Relaxed surfaces of CdI2Se3 (P-1)

Miller indices refer to the conventional cell with roughly a = 7.2 Å, b = 7.8 Å, c = 8.4 Å, alpha = 100.6°, beta = 106.8°, gamma = 76.5°. A slab's termination, or an adsorbate's site, needn't be the most stable one. Unless it was free, the lattice is the bulk crystal's, which may come from another functional.

A (12-2) slab (8 Cd, 16 I and 24 Se atoms), relaxed in r2SCAN with the first 24 atoms held:
48
Lattice="10.3743 0 0 4.7856 13.5825 0 0 0 29.7883" pbc="T T F"
Se 10.54 5.792 12.161
Cd 12.994 13.302 12.229
I 0.397 0.974 12.362
Se 7.912 11.724 12.397
Se 4.522 1.515 13.192
I 6.789 8.175 13.298
I 7.532 4.145 13.39
Se 9.799 10.805 13.496
Se 6.409 0.596 14.291
I 13.924 11.347 14.327
Se 3.781 6.528 14.527
Cd 6.113 12.601 14.459
Cd 7.798 6.195 15.33
Se 10.13 12.268 15.262
Se 2.716 4.617 15.497
I 10.361 7.449 15.462
Se 4.111 7.991 16.292
I 1.592 1.068 16.398
I 7.122 10.621 16.49
Se 4.603 3.698 16.597
I 8.728 4.24 17.427
Se 5.998 7.072 17.391
Cd 11.291 5.494 17.559
Se 13.745 13.004 17.627
I 2.087 5.447 6.804
Se 9.308 7.487 8.439
Cd 3.039 6.347 9.109
Se 8.26 5.545 9.33
I 5.259 8.071 9.34
I 12.249 12.312 9.871
Se 9.971 8.788 10.215
Se 10.106 4.442 10.312
I 4.014 4.574 11.162
Se 11.78 7.583 11.19
Se 4.121 0.081 11.443
Cd 6.387 6.181 11.362
Se 5.004 5.132 18.346
Cd 7.523 12.615 18.426
I 5.111 0.64 18.627
Se 12.504 11.213 18.598
Se 9.393 0.772 19.477
Se 3.939 10.008 19.574
I 12.035 6.484 19.918
I 8.651 10.725 20.448
Se 5.65 13.251 20.459
Cd 10.872 12.449 20.679
Se 4.602 11.309 21.35
I 11.824 13.349 22.984

A (11-1) slab (4 Cd, 8 I and 12 Se atoms), relaxed in r2SCAN with the first 10 atoms held:
24
Lattice="9.3236 0 0 -3.562 8.6272 0 0 0 23.7145" pbc="T T F"
Se 3.367 3.189 9.86
Cd 0.355 7.607 10.024
Se 5.481 4.046 10.501
Se 6.669 1.972 10.626
I 3.1 6.987 11.094
I -0.415 8.44 12.621
Se -0.422 4.828 13.088
Se 0.766 2.754 13.214
Cd 2.33 7.82 13.691
Se 2.88 3.611 13.854
I 4.202 6.061 6.764
Se 3.749 2.574 7.669
Se 4.882 0.472 7.816
Se 7.021 1.274 8.445
Cd 6.312 5.957 8.449
I -0.308 5.078 8.816
I -2.419 8.601 9.216
I 5.105 6.826 14.499
I 6.555 1.722 14.899
Cd -0.064 0.843 15.266
Se -0.773 5.526 15.269
Se 1.365 6.328 15.898
Se 2.499 4.226 16.045
I 2.046 0.739 16.951
